Relaxed structures from a DFT study of these cases:
- bis(ethylcyclopentadienyl)ruthenium adsorbed on a full inhibitor layer of ethanethiol (bound by EtSH → C2H5S* + ½ H2; 6.3 per nm²) on bare Ru(0001)
- the reaction Ru(EtCp)2 → C14H17Ru* + H* (by C-H scission; Ru(EtCp)2 = bis(ethylcyclopentadienyl)ruthenium) at a full inhibitor layer of ethanethiol (bound by EtSH → C2H5S* + ½ H2; 6.3 per nm²) on bare Ru(0001)
- the reaction [C2H5S]* + Ru(EtCp)2 → EtCp* + [C2H5S]Ru(EtCp) (Ru(EtCp)2 = bis(ethylcyclopentadienyl)ruthenium) at a full inhibitor layer of ethanethiol (bound by EtSH → C2H5S* + ½ H2; 6.3 per nm²) on bare Ru(0001)
- bis(ethylcyclopentadienyl)ruthenium adsorbed on a full inhibitor layer of ethanethiol (bound by EtSH → C2H5S* + ½ H2; 6.3 per nm²), less one molecule per cell, on bare Ru(0001)
- the reaction Ru(EtCp)2 → C14H17Ru* + H* (by C-H scission; Ru(EtCp)2 = bis(ethylcyclopentadienyl)ruthenium) at a full inhibitor layer of ethanethiol (bound by EtSH → C2H5S* + ½ H2; 6.3 per nm²), less one molecule per cell, on bare Ru(0001)
- the reaction [C2H5S]* + Ru(EtCp)2 → EtCp* + [C2H5S]Ru(EtCp) (Ru(EtCp)2 = bis(ethylcyclopentadienyl)ruthenium) at a full inhibitor layer of ethanethiol (bound by EtSH → C2H5S* + ½ H2; 6.3 per nm²), less one molecule per cell, on bare Ru(0001)

They can include metastable forms and reference structures, such as a clean host or a free molecule. Learned potentials proposed many of the starting structures, and made any amorphous part.

A slab (C32H63Ru101S9), relaxed in r2SCAN+rVV10 with the first 50 atoms held:
205
Lattice="13.485 0 0 -6.7425 11.6784 0 0 0 30" pbc="T T F"
Ru 0 1.557 6
Ru 2.697 1.557 6
Ru 5.394 1.557 6
Ru 8.091 1.557 6
Ru 10.788 1.557 6
Ru -1.349 3.893 6
Ru 1.348 3.893 6
Ru 4.045 3.893 6
Ru 6.742 3.893 6
Ru 9.439 3.893 6
Ru -2.697 6.229 6
Ru 0 6.229 6
Ru 2.697 6.229 6
Ru 5.394 6.229 6
Ru 8.091 6.229 6
Ru -4.046 8.564 6
Ru -1.349 8.564 6
Ru 1.348 8.564 6
Ru 4.045 8.564 6
Ru 6.742 8.564 6
Ru -5.394 10.9 6
Ru -2.697 10.9 6
Ru 0 10.9 6
Ru 2.697 10.9 6
Ru 5.394 10.9 6
Ru 1.348 0.779 8.126
Ru 4.045 0.779 8.126
Ru 6.742 0.779 8.126
Ru 9.439 0.779 8.126
Ru 12.136 0.779 8.126
Ru 0 3.114 8.126
Ru 2.697 3.114 8.126
Ru 5.394 3.114 8.126
Ru 8.091 3.114 8.126
Ru 10.788 3.114 8.126
Ru -1.349 5.45 8.126
Ru 1.348 5.45 8.126
Ru 4.045 5.45 8.126
Ru 6.742 5.45 8.126
Ru 9.439 5.45 8.126
Ru -2.697 7.786 8.126
Ru 0 7.786 8.126
Ru 2.697 7.786 8.126
Ru 5.394 7.786 8.126
Ru 8.091 7.786 8.126
Ru -4.046 10.121 8.126
Ru -1.349 10.121 8.126
Ru 1.348 10.121 8.126
Ru 4.045 10.121 8.126
Ru 6.742 10.121 8.126
Ru 10.79 1.543 10.248
Ru -0.008 1.56 10.238
Ru 8.088 1.561 10.247
Ru 1.356 3.892 10.246
Ru 4.05 3.889 10.238
Ru 6.736 3.887 10.235
Ru -2.687 6.224 10.235
Ru 8.089 6.22 10.239
Ru -4.039 8.563 10.221
Ru 4.048 8.564 10.248
Ru 6.74 8.562 10.227
Ru -2.697 10.899 10.245
Ru -0.003 10.9 10.241
Ru 2.704 10.896 10.249
Ru 5.387 10.905 10.241
Ru 2.697 1.562 10.263
Ru 5.393 1.564 10.256
Ru -1.343 3.905 10.264
Ru 9.425 3.893 10.252
Ru 0.004 6.228 10.254
Ru 2.693 6.226 10.253
Ru 5.385 6.235 10.252
Ru -1.344 8.565 10.256
Ru 1.357 8.557 10.259
Ru -5.389 10.903 10.253
Ru 1.333 0.789 12.309
Ru 4.004 0.758 12.332
Ru 6.728 0.8 12.32
Ru 9.44 0.789 12.321
Ru 12.121 0.765 12.309
Ru -0.004 3.141 12.31
Ru 2.708 3.126 12.332
Ru 5.416 3.112 12.329
Ru 8.104 3.1 12.33
Ru 10.766 3.121 12.297
Ru 6.77 5.425 12.272
Ru 9.384 5.447 12.315
Ru -1.369 5.454 12.348
Ru 1.318 5.461 12.318
Ru 4.058 5.474 12.323
Ru -2.711 7.813 12.3
Ru 0.047 7.769 12.346
Ru 2.745 7.814 12.34
Ru 5.431 7.766 12.32
Ru 8.113 7.786 12.275
Ru -4.016 10.137 12.312
Ru -1.332 10.108 12.31
Ru 1.353 10.124 12.306
Ru 4.036 10.133 12.329
Ru 6.747 10.13 12.295
S -0.129 1.625 14.031
S 4.111 3.931 14.036
S -2.817 6.292 13.999
S 6.857 8.552 13.994
S -0.022 10.92 14.03
S 9.382 2.26 14.147
S 0.483 6.37 14.285
S 3.645 8.892 14.282
S -3.33 11.161 14.287
H -5.548 11.066 15.191
H 7.339 1.919 15.332
H 2.721 6.471 15.26
H 7.194 6.014 15.353
H 5.489 6.459 15.428
H 2.49 10.695 15.355
H 11.4 0.003 15.486
H 1.577 9.189 15.452
C -4.628 11.529 15.547
H 1.971 0.93 15.568
C 8.27 2.404 15.637
H -1.852 9.251 15.642
C 2.561 9.63 15.577
H 4.513 1.686 15.749
H 11.918 2.437 15.712
H 5.751 3.939 15.737
H 1.676 4.193 15.726
C 1.718 6.349 15.671
C -0.78 1.684 15.763
H 8.081 3.475 15.751
C 4.669 3.827 15.804
C -2.664 6.323 15.832
C 6.821 8.094 15.775
C -0.418 10.828 15.841
H -1.477 4.554 15.892
C 6.463 6.631 15.89
H -1.834 7 16.035
H -0.236 8.677 16.041
H -1.161 11.611 15.991
H 10.281 4.249 16.07
C 12.151 0.347 16.201
H -3.592 6.764 16.206
H 7.81 8.334 16.173
H 6.071 8.743 16.235
C -0.959 9.471 16.229
H 4.251 4.689 16.324
C -2.396 4.928 16.344
H 1.487 7.196 16.321
H 6.184 11.262 16.266
H 0.032 2.048 16.397
C 4.261 2.51 16.421
C 1.535 5.035 16.41
H 0.498 11.094 16.371
H 3.185 2.479 16.603
H 9.128 0.739 16.719
H 0.532 4.962 16.835
C 8.88 1.79 16.879
H 6.435 6.325 16.939
H -4.013 9.911 16.85
C -4.203 10.986 16.898
C 3.139 9.36 16.953
H 3.293 8.29 17.105
H 4.101 9.858 17.087
H 11.685 0.447 17.186
H 9.793 2.309 17.177
H 2.252 4.947 17.232
H -1.22 9.461 17.293
H -3.289 11.466 17.255
H 4.774 2.354 17.376
H -2.288 4.922 17.433
H 8.601 5.339 17.509
H -4.988 11.163 17.641
H 8.174 1.858 17.712
H 2.463 9.719 17.737
H 6.238 4.143 18.006
H 5.248 7.707 18.375
C 8.274 4.957 18.462
C 7.021 4.324 18.728
H 7.712 8.74 18.712
H 3.081 6.775 18.88
H 4.002 5.287 19.094
C 5.805 7.72 19.299
C 7.112 8.269 19.477
C 3.34 5.995 19.599
C 9.011 4.995 19.684
H 9.995 5.419 19.82
H 2.418 5.476 19.865
Ru 7.167 6.133 19.925
C 6.973 3.961 20.113
H 4.914 3.514 20.351
H 5.976 2.138 20.54
C 5.355 7.19 20.552
C 8.212 4.385 20.699
C 5.87 3.203 20.783
C 4.018 6.58 20.832
C 7.482 8.084 20.843
H 3.366 7.344 21.273
H 8.415 8.386 21.295
C 6.402 7.42 21.503
H 4.135 5.806 21.597
H 8.492 4.271 21.735
C 5.837 3.37 22.297
H 6.375 7.136 22.545
H 5.799 4.427 22.566
H 4.967 2.872 22.726
H 6.726 2.941 22.762

A slab (C18H45Ru100S9), relaxed in r2SCAN+rVV10 with the first 50 atoms held:
172
Lattice="13.485 0 0 -6.7425 11.6784 0 0 0 25" pbc="T T F"
Ru 0 1.557 6
Ru 2.697 1.557 6
Ru 5.394 1.557 6
Ru 8.091 1.557 6
Ru 10.788 1.557 6
Ru -1.349 3.893 6
Ru 1.348 3.893 6
Ru 4.045 3.893 6
Ru 6.742 3.893 6
Ru 9.439 3.893 6
Ru -2.697 6.229 6
Ru 0 6.229 6
Ru 2.697 6.229 6
Ru 5.394 6.229 6
Ru 8.091 6.229 6
Ru -4.046 8.564 6
Ru -1.349 8.564 6
Ru 1.348 8.564 6
Ru 4.045 8.564 6
Ru 6.742 8.564 6
Ru -5.394 10.9 6
Ru -2.697 10.9 6
Ru 0 10.9 6
Ru 2.697 10.9 6
Ru 5.394 10.9 6
Ru 1.348 0.779 8.126
Ru 4.045 0.779 8.126
Ru 6.742 0.779 8.126
Ru 9.439 0.779 8.126
Ru 12.136 0.779 8.126
Ru 0 3.114 8.126
Ru 2.697 3.114 8.126
Ru 5.394 3.114 8.126
Ru 8.091 3.114 8.126
Ru 10.788 3.114 8.126
Ru -1.349 5.45 8.126
Ru 1.348 5.45 8.126
Ru 4.045 5.45 8.126
Ru 6.742 5.45 8.126
Ru 9.439 5.45 8.126
Ru -2.697 7.786 8.126
Ru 0 7.786 8.126
Ru 2.697 7.786 8.126
Ru 5.394 7.786 8.126
Ru 8.091 7.786 8.126
Ru -4.046 10.121 8.126
Ru -1.349 10.121 8.126
Ru 1.348 10.121 8.126
Ru 4.045 10.121 8.126
Ru 6.742 10.121 8.126
Ru 10.79 1.542 10.249
Ru -0.008 1.561 10.237
Ru 8.088 1.559 10.248
Ru 1.359 3.893 10.245
Ru 4.051 3.89 10.236
Ru 6.735 3.888 10.236
Ru -2.69 6.226 10.236
Ru 2.691 6.229 10.244
Ru 8.092 6.219 10.233
Ru -4.037 8.565 10.227
Ru 6.743 8.565 10.232
Ru -2.701 10.899 10.245
Ru -0.003 10.901 10.24
Ru 2.703 10.895 10.247
Ru 5.389 10.903 10.241
Ru 2.698 1.564 10.265
Ru 5.396 1.564 10.253
Ru -1.344 3.905 10.26
Ru 9.425 3.895 10.253
Ru 0.003 6.228 10.254
Ru 5.388 6.237 10.252
Ru -1.345 8.563 10.259
Ru 1.357 8.556 10.259
Ru 4.052 8.566 10.261
Ru -5.391 10.901 10.258
Ru 1.331 0.791 12.308
Ru 4.008 0.762 12.325
Ru 6.724 0.797 12.32
Ru 9.441 0.792 12.321
Ru 12.117 0.757 12.308
Ru -0.003 3.143 12.302
Ru 2.708 3.128 12.331
Ru 5.414 3.115 12.329
Ru 8.102 3.104 12.332
Ru 10.77 3.123 12.293
Ru 6.775 5.426 12.268
Ru -1.367 5.453 12.341
Ru 1.319 5.464 12.313
Ru 4.059 5.468 12.309
Ru 9.386 5.454 12.322
Ru -2.707 7.811 12.309
Ru 0.047 7.764 12.347
Ru 2.741 7.813 12.34
Ru 5.428 7.752 12.325
Ru 8.1 7.794 12.267
Ru -4.024 10.143 12.331
Ru -1.339 10.106 12.302
Ru 1.349 10.123 12.304
Ru 4.035 10.136 12.328
Ru 6.754 10.114 12.311
S -0.152 1.644 14.018
S 4.157 3.983 14.049
S -2.794 6.28 14.013
S 6.91 8.556 14.047
S -0.046 10.901 14.026
S 9.347 2.255 14.14
S 0.549 6.342 14.319
S 3.633 8.906 14.272
S -3.351 11.247 14.296
H 2.335 10.661 15.243
H 7.411 1.594 15.337
H -5.52 11.358 15.347
H 2.083 1.222 15.445
H 2.71 6.877 15.351
H 2.195 5.201 15.546
H 1.589 9.079 15.51
C 2.184 0.144 15.572
C 8.266 2.195 15.65
H 5.91 4.416 15.582
C 1.866 6.24 15.624
H -4.826 8.884 15.61
H -2.019 9.284 15.604
C 2.525 9.634 15.551
H 11.702 1.985 15.693
H -0.311 4.035 15.713
C 7.704 8.359 15.703
C -0.694 1.918 15.764
H 7.925 3.218 15.809
C 4.854 4.198 15.754
H 7.899 7.287 15.79
H -0.422 8.586 15.799
C -0.475 10.75 15.827
C -2.665 6.306 15.851
H 5.029 2.075 16.032
H 10.637 4.169 16.032
H -1.591 6.378 16.041
H -1.188 11.556 16.002
C -1.072 9.396 16.133
H 4.373 5.08 16.184
H -3.148 7.228 16.176
H -0.428 1.013 16.314
C -0.07 3.17 16.337
H 9.124 5.043 16.267
H 1.019 3.089 16.381
H 0.444 10.948 16.381
C 10.198 5.072 16.46
H 9.426 0.659 16.636
C 4.637 2.943 16.569
H 6.598 9.94 16.671
H 3.574 2.773 16.754
C 6.835 8.885 16.823
C 8.98 1.63 16.858
H 5.894 8.336 16.873
C 3.178 9.56 16.917
H 4.092 10.157 16.945
C 1.317 6.527 17.009
C -4.067 11.465 16.963
H 1.001 7.564 17.122
H -3.932 10.388 17.081
H 3.63 0.268 17.184
H 9.774 2.295 17.203
H 0.462 5.886 17.235
H 3.439 8.533 17.179
H -1.243 9.289 17.209
H -0.441 3.35 17.351
H 5.145 3.015 17.535
H 10.36 5.062 17.542
H 1.952 0.12 17.714
H 8.272 1.498 17.682
H 2.499 9.941 17.687
H 2.085 6.332 17.765
H 7.347 8.786 17.784

A slab (C32H63Ru101S9), relaxed in r2SCAN+rVV10 with the first 50 atoms held:
205
Lattice="13.485 0 0 -6.7425 11.6784 0 0 0 30" pbc="T T F"
Ru 0 1.557 6
Ru 2.697 1.557 6
Ru 5.394 1.557 6
Ru 8.091 1.557 6
Ru 10.788 1.557 6
Ru -1.349 3.893 6
Ru 1.348 3.893 6
Ru 4.045 3.893 6
Ru 6.742 3.893 6
Ru 9.439 3.893 6
Ru -2.697 6.229 6
Ru 0 6.229 6
Ru 2.697 6.229 6
Ru 5.394 6.229 6
Ru 8.091 6.229 6
Ru -4.046 8.564 6
Ru -1.349 8.564 6
Ru 1.348 8.564 6
Ru 4.045 8.564 6
Ru 6.742 8.564 6
Ru -5.394 10.9 6
Ru -2.697 10.9 6
Ru 0 10.9 6
Ru 2.697 10.9 6
Ru 5.394 10.9 6
Ru 1.348 0.779 8.126
Ru 4.045 0.779 8.126
Ru 6.742 0.779 8.126
Ru 9.439 0.779 8.126
Ru 12.136 0.779 8.126
Ru 0 3.114 8.126
Ru 2.697 3.114 8.126
Ru 5.394 3.114 8.126
Ru 8.091 3.114 8.126
Ru 10.788 3.114 8.126
Ru -1.349 5.45 8.126
Ru 1.348 5.45 8.126
Ru 4.045 5.45 8.126
Ru 6.742 5.45 8.126
Ru 9.439 5.45 8.126
Ru -2.697 7.786 8.126
Ru 0 7.786 8.126
Ru 2.697 7.786 8.126
Ru 5.394 7.786 8.126
Ru 8.091 7.786 8.126
Ru -4.046 10.121 8.126
Ru -1.349 10.121 8.126
Ru 1.348 10.121 8.126
Ru 4.045 10.121 8.126
Ru 6.742 10.121 8.126
Ru 10.792 1.544 10.238
Ru -0.009 1.562 10.239
Ru 2.692 1.554 10.248
Ru 8.085 1.555 10.234
Ru 1.346 3.894 10.235
Ru 4.047 3.891 10.233
Ru -2.687 6.232 10.224
Ru 8.087 6.217 10.25
Ru -4.042 8.57 10.236
Ru 6.747 8.563 10.231
Ru -5.392 10.906 10.25
Ru -2.697 10.899 10.245
Ru -0.004 10.9 10.236
Ru 2.705 10.891 10.241
Ru 5.386 10.91 10.222
Ru 5.396 1.569 10.253
Ru -1.343 3.901 10.257
Ru 6.735 3.898 10.258
Ru 9.424 3.897 10.251
Ru 0.007 6.228 10.252
Ru 2.693 6.231 10.259
Ru 5.401 6.226 10.266
Ru -1.342 8.566 10.251
Ru 1.357 8.555 10.259
Ru 4.05 8.566 10.263
Ru 1.333 0.788 12.308
Ru 4.014 0.765 12.31
Ru 6.724 0.797 12.313
Ru 9.45 0.786 12.302
Ru 12.131 0.765 12.301
Ru 8.11 3.047 12.332
Ru -0.01 3.138 12.314
Ru 2.679 3.116 12.293
Ru 5.381 3.102 12.334
Ru 10.783 3.111 12.29
Ru -1.368 5.458 12.321
Ru 1.32 5.461 12.323
Ru 4.04 5.453 12.318
Ru 9.452 5.475 12.319
Ru -2.696 7.826 12.302
Ru 0.049 7.759 12.348
Ru 5.424 7.768 12.312
Ru 8.102 7.814 12.285
Ru -1.339 10.103 12.302
Ru 1.35 10.124 12.298
Ru 4.045 10.137 12.319
Ru 6.745 10.118 12.285
Ru -4.033 10.153 12.332
Ru 6.728 5.46 12.412
Ru 2.741 7.828 12.356
H 8.106 4.647 13.233
S 3.948 3.872 14.017
S -2.726 6.319 14.005
S -0.039 10.909 14.014
S -0.181 1.637 14.066
S 9.361 2.209 14.13
S 6.94 8.668 14.052
S 0.548 6.389 14.313
S 3.663 8.979 14.299
S -3.306 11.301 14.295
C 6.548 5.464 14.6
H 6.228 4.445 14.809
H 5.715 6.134 14.826
H 2.566 10.905 15.191
H 2.757 6.169 15.264
H 8.157 6.735 15.271
H 1.354 0.123 15.432
H 7.504 1.472 15.399
H 8.522 5.045 15.371
H 1.584 9.463 15.37
H 2.457 1.483 15.46
H 11.589 2.398 15.48
C 7.72 5.771 15.524
H -4.991 9.696 15.473
C 2.582 9.863 15.511
C 2.388 0.405 15.608
C 1.831 6.611 15.628
C 12.416 1.724 15.692
C 8.336 2.121 15.672
H -1.32 4.489 15.715
H 1.997 7.672 15.747
H -1.856 9.24 15.657
C 7.566 9.177 15.71
H 5.964 10.609 15.679
H 7.942 3.127 15.811
C -2.515 6.25 15.83
C -0.423 10.827 15.827
H 12 0.73 15.854
H 4.747 1.844 15.851
C 3.868 3.809 15.873
H 10.442 4.171 15.931
H -1.674 6.913 16.031
H -0.226 8.681 16.033
H -1.166 11.61 15.968
H 2.82 3.603 16.097
C -2.223 4.825 16.228
H 4.122 4.81 16.225
C -0.954 9.471 16.229
H -3.425 6.649 16.283
H 7.796 8.282 16.288
C 4.808 2.765 16.433
H 5.836 3.119 16.403
C 6.53 10.031 16.41
H 0.491 11.1 16.355
H 0.341 3.096 16.568
H 9.56 0.666 16.71
C -0.212 2.196 16.842
H 1.097 4.949 16.816
C 9.096 1.635 16.887
C 1.343 6.005 16.93
C 3.052 9.701 16.945
C 7.257 5.694 16.954
H 5.569 7.159 17.014
H 5.833 9.403 16.962
C -3.875 11.647 16.981
H 3.915 0.214 17.149
H -3.985 10.57 17.116
H 6.996 10.724 17.115
H 0.505 1.439 17.153
H 9.886 2.331 17.178
H 3.301 8.662 17.176
H 3.934 10.308 17.15
H -2.075 4.736 17.306
H 0.446 6.515 17.293
H -1.195 9.464 17.298
H 4.555 2.55 17.475
C 6.135 6.386 17.516
H 2.263 10.015 17.637
H 8.41 1.533 17.734
H -0.843 2.44 17.702
H 2.116 6.09 17.701
H 2.29 0.463 17.769
H 8.513 4.061 17.823
H -3.539 8.489 17.814
C 7.683 4.741 17.937
H -2 6.463 18.513
C -4.057 8.217 18.723
C 5.852 5.842 18.807
H 7.688 9.632 18.786
Ru 7.838 6.714 18.861
C 6.816 4.819 19.071
C 8.242 8.825 19.237
H 10.276 4.436 19.438
H 5.059 6.154 19.47
C -2.359 6.422 19.544
C -3.638 7.193 19.631
H -1.496 4.466 19.903
H 6.877 4.217 19.966
C -2.455 4.977 20.014
H -1.604 6.946 20.144
C 7.916 8.175 20.466
C 8.901 7.17 20.706
H -2.74 4.919 21.066
H 7.07 8.4 21.098
H 8.926 6.503 21.554

A slab (C32H63Ru101S9), relaxed in r2SCAN+rVV10 with the first 50 atoms held:
205
Lattice="13.485 0 0 -6.7425 11.6784 0 0 0 30" pbc="T T F"
Ru 0 1.557 6
Ru 2.697 1.557 6
Ru 5.394 1.557 6
Ru 8.091 1.557 6
Ru 10.788 1.557 6
Ru -1.349 3.893 6
Ru 1.348 3.893 6
Ru 4.045 3.893 6
Ru 6.742 3.893 6
Ru 9.439 3.893 6
Ru -2.697 6.229 6
Ru 0 6.229 6
Ru 2.697 6.229 6
Ru 5.394 6.229 6
Ru 8.091 6.229 6
Ru -4.046 8.564 6
Ru -1.349 8.564 6
Ru 1.348 8.564 6
Ru 4.045 8.564 6
Ru 6.742 8.564 6
Ru -5.394 10.9 6
Ru -2.697 10.9 6
Ru 0 10.9 6
Ru 2.697 10.9 6
Ru 5.394 10.9 6
Ru 1.348 0.779 8.126
Ru 4.045 0.779 8.126
Ru 6.742 0.779 8.126
Ru 9.439 0.779 8.126
Ru 12.136 0.779 8.126
Ru 0 3.114 8.126
Ru 2.697 3.114 8.126
Ru 5.394 3.114 8.126
Ru 8.091 3.114 8.126
Ru 10.788 3.114 8.126
Ru -1.349 5.45 8.126
Ru 1.348 5.45 8.126
Ru 4.045 5.45 8.126
Ru 6.742 5.45 8.126
Ru 9.439 5.45 8.126
Ru -2.697 7.786 8.126
Ru 0 7.786 8.126
Ru 2.697 7.786 8.126
Ru 5.394 7.786 8.126
Ru 8.091 7.786 8.126
Ru -4.046 10.121 8.126
Ru -1.349 10.121 8.126
Ru 1.348 10.121 8.126
Ru 4.045 10.121 8.126
Ru 6.742 10.121 8.126
Ru 10.792 1.542 10.242
Ru -0.008 1.56 10.236
Ru 2.697 1.556 10.247
Ru -1.341 3.905 10.249
Ru 1.348 3.894 10.23
Ru 4.046 3.893 10.222
Ru 9.421 3.898 10.245
Ru -2.689 6.23 10.239
Ru 8.087 6.217 10.236
Ru -4.041 8.569 10.236
Ru 6.745 8.565 10.233
Ru -5.392 10.903 10.249
Ru -2.699 10.899 10.243
Ru -0.001 10.903 10.23
Ru 2.704 10.894 10.243
Ru 5.385 10.908 10.233
Ru 5.398 1.565 10.264
Ru 8.088 1.558 10.258
Ru 6.736 3.895 10.256
Ru 0.004 6.229 10.251
Ru 2.693 6.23 10.25
Ru 5.4 6.225 10.262
Ru -1.343 8.565 10.253
Ru 1.358 8.555 10.255
Ru 4.05 8.567 10.262
Ru 1.336 0.791 12.304
Ru 4.006 0.751 12.313
Ru 9.472 0.784 12.317
Ru 12.126 0.76 12.311
Ru -0.004 3.141 12.299
Ru 2.683 3.116 12.294
Ru 10.786 3.123 12.28
Ru -1.365 5.455 12.332
Ru 1.317 5.465 12.316
Ru 4.041 5.461 12.311
Ru 9.413 5.461 12.302
Ru -2.698 7.82 12.304
Ru 0.047 7.766 12.34
Ru 2.742 7.819 12.342
Ru 5.423 7.762 12.31
Ru 8.104 7.8 12.283
Ru -4.033 10.149 12.331
Ru -1.342 10.102 12.297
Ru 1.354 10.119 12.296
Ru 4.036 10.134 12.33
Ru 6.751 10.112 12.289
Ru 6.726 0.764 12.353
Ru 5.362 3.119 12.353
Ru 8.132 3.096 12.358
Ru 6.778 5.44 12.362
H 6.684 2.357 13.334
S -0.121 1.641 14.024
S 3.945 3.896 14.024
S -2.761 6.302 14.002
S 6.931 8.649 14.05
S -0.036 10.85 14.027
S 9.458 2.253 14.112
S 0.535 6.369 14.314
S 3.65 8.907 14.289
S -3.289 11.27 14.298
C 6.684 5.342 14.528
H 6.389 4.315 14.725
H 5.824 5.981 14.753
H 8.216 6.668 15.246
H 8.639 4.984 15.345
H 2.317 10.625 15.263
H 1.355 0.113 15.391
H 7.717 1.349 15.415
H 2.47 1.469 15.383
H 2.65 7.009 15.397
H 1.544 9.045 15.411
H 2.241 5.315 15.519
C 7.815 5.684 15.483
C 2.48 9.585 15.542
H -4.992 9.657 15.479
C 2.387 0.399 15.574
H 11.856 2.392 15.649
C 1.84 6.318 15.63
H 4.792 1.711 15.676
C 8.535 2.015 15.692
C 7.557 9.147 15.709
H -2.01 9.354 15.713
H 6.036 10.675 15.72
C -0.638 1.955 15.772
H -1.409 4.521 15.797
C -2.544 6.314 15.83
C -0.422 10.789 15.841
H 8.115 2.987 15.942
H 0.576 3.732 15.897
C 4.078 3.725 15.874
H -0.418 8.636 15.906
H -1.688 6.964 16.001
H -1.097 11.625 16.005
H 6.046 2.885 16.061
H 10.36 4.254 16.101
H 3.059 3.543 16.218
H 4.416 4.696 16.24
C -1.049 9.468 16.217
H 12.742 0.983 16.253
C 5.014 2.606 16.257
C -2.283 4.911 16.314
H -3.444 6.756 16.255
H 7.776 8.242 16.276
C 6.54 10.008 16.425
H 0.516 10.975 16.366
H 9.941 0.571 16.474
C 0.314 2.869 16.514
C 9.394 1.455 16.805
H 1.229 2.351 16.793
C 7.318 5.609 16.902
H 5.724 7.178 16.939
H 5.782 9.386 16.897
C 2.829 0.018 16.975
C 1.252 6.508 17.015
C 3.016 9.454 16.954
H 3.851 10.132 17.128
H 3.871 0.27 17.164
H 10.124 2.185 17.161
H 0.415 5.826 17.184
H 0.895 7.525 17.178
H 3.357 8.437 17.164
H -4.03 10.628 17.152
H 7.018 10.608 17.204
H 4.918 2.385 17.324
H -1.2 9.41 17.301
H -0.157 3.233 17.431
H -2.1 4.896 17.393
C 6.242 6.38 17.454
H -3.701 8.592 17.583
H 2.221 0.541 17.721
H 8.765 1.169 17.654
H 2.232 9.697 17.679
H 8.477 3.92 17.814
H 2.013 6.298 17.775
C 7.679 4.643 17.9
C -4.015 8.184 18.532
C 5.93 5.882 18.757
H -2.583 6.495 18.819
Ru 7.974 6.609 18.777
C 6.822 4.798 19.035
H 7.756 9.499 19.135
C -3.417 7.068 19.192
H 5.161 6.258 19.415
C 8.405 8.665 19.354
H 6.845 4.21 19.94
H 9.547 4.07 20.203
H -2.292 4.683 20.348
C 9.38 6.845 20.428
C 8.352 7.84 20.521
C 10.263 4.516 20.895
H 7.652 7.939 21.338
C 9.713 5.818 21.465
H 10.474 3.799 21.691
H 8.816 5.615 22.058
H -3.038 6.247 22.16
